Relaxed surfaces of InSBr (P21/c)

Miller indices refer to the conventional cell with roughly a = 7.8 Å, b = 7.4 Å, c = 7.0 Å, beta = 113.2°. A slab's termination, or an adsorbate's site, needn't be the most stable one. Unless it was free, the lattice is the bulk crystal's, which may come from another functional.

A (100) slab (8 Br, 8 In and 8 S atoms), relaxed in r2SCAN:
24
Lattice="6.9215 0 0 0 7.4838 0 0 0 24.3093" pbc="T T F"
Br 4.049 0.895 7.17
Br 0.588 2.847 7.17
S 4.258 4.668 7.515
S 0.797 6.558 7.515
In 1.988 4.711 8.705
In 5.449 6.515 8.705
In 1.473 0.969 9.044
In 4.934 2.773 9.044
S 6.125 0.926 10.235
S 2.664 2.816 10.235
Br 6.334 4.637 10.579
Br 2.873 6.588 10.579
Br 1.274 0.895 13.73
Br 4.735 2.847 13.73
S 1.483 4.668 14.075
S 4.944 6.558 14.075
In 6.135 4.711 15.265
In 2.674 6.515 15.265
In 5.62 0.969 15.604
In 2.159 2.773 15.604
S 3.35 0.926 16.795
S 6.811 2.816 16.795
Br 3.559 4.637 17.139
Br 0.098 6.588 17.139

A (20-1) slab (12 Br, 12 In and 12 S atoms), relaxed in r2SCAN:
36
Lattice="7.4838 0 0 0 12.8663 0 0 0 24.9302" pbc="T T F"
S 2.691 8.725 7.312
Br 6.52 9.467 7.29
S 6.409 5.89 8.097
In 0.825 7.345 8.273
In 4.608 7.463 8.455
Br 4.57 12.337 8.752
Br 2.721 5.563 9.051
S 0.949 11.984 9.088
In 2.77 10.338 9.311
In 6.422 10.63 9.848
S 4.556 9.013 10.47
Br 6.615 2.398 10.742
Br 0.779 8.582 10.703
S 2.835 2.001 10.868
In 0.968 0.377 11.34
In 4.696 0.666 11.926
S 6.499 11.849 12.14
Br 4.678 5.342 12.426
Br 2.806 11.564 12.504
S 0.984 5.057 12.79
In 2.788 3.373 13.004
In 6.516 3.662 13.59
S 4.649 2.038 14.062
Br 0.869 1.641 14.189
Br 6.705 8.323 14.228
S 2.928 7.892 14.46
In 1.062 6.275 15.082
In 4.714 6.567 15.62
S 6.535 4.921 15.842
Br 4.763 11.343 15.879
Br 2.914 4.568 16.178
In 2.876 9.442 16.475
In 6.659 9.561 16.657
S 1.075 11.015 16.833
Br 0.964 7.438 17.64
S 4.793 8.18 17.618
